Relaxed structures: bilayer NbS3

The layers stand free in vacuum.

One layer alone (4 Nb and 12 S atoms), relaxed in r2SCAN+rVV10:
16
Lattice="4.9999 0.0012 0 -0.0045 6.746 0 0 0 30.24" pbc="T T F"
S 1.976 4.3 16.564
S 3.989 4.301 16.586
S 1.961 0.873 16.835
S 3.972 0.875 16.817
Nb 2.972 2.758 18.269
Nb 2.97 5.78 18.345
S 0.472 2.642 19.107
S 0.469 5.886 19.281
S 2.974 0.946 20.084
S 2.971 4.19 20.258
Nb 0.473 1.053 21.02
Nb 0.47 4.074 21.096
S 1.478 5.959 22.535
S 4.467 5.959 22.543
S 1.471 2.533 22.797
S 4.458 2.532 22.783
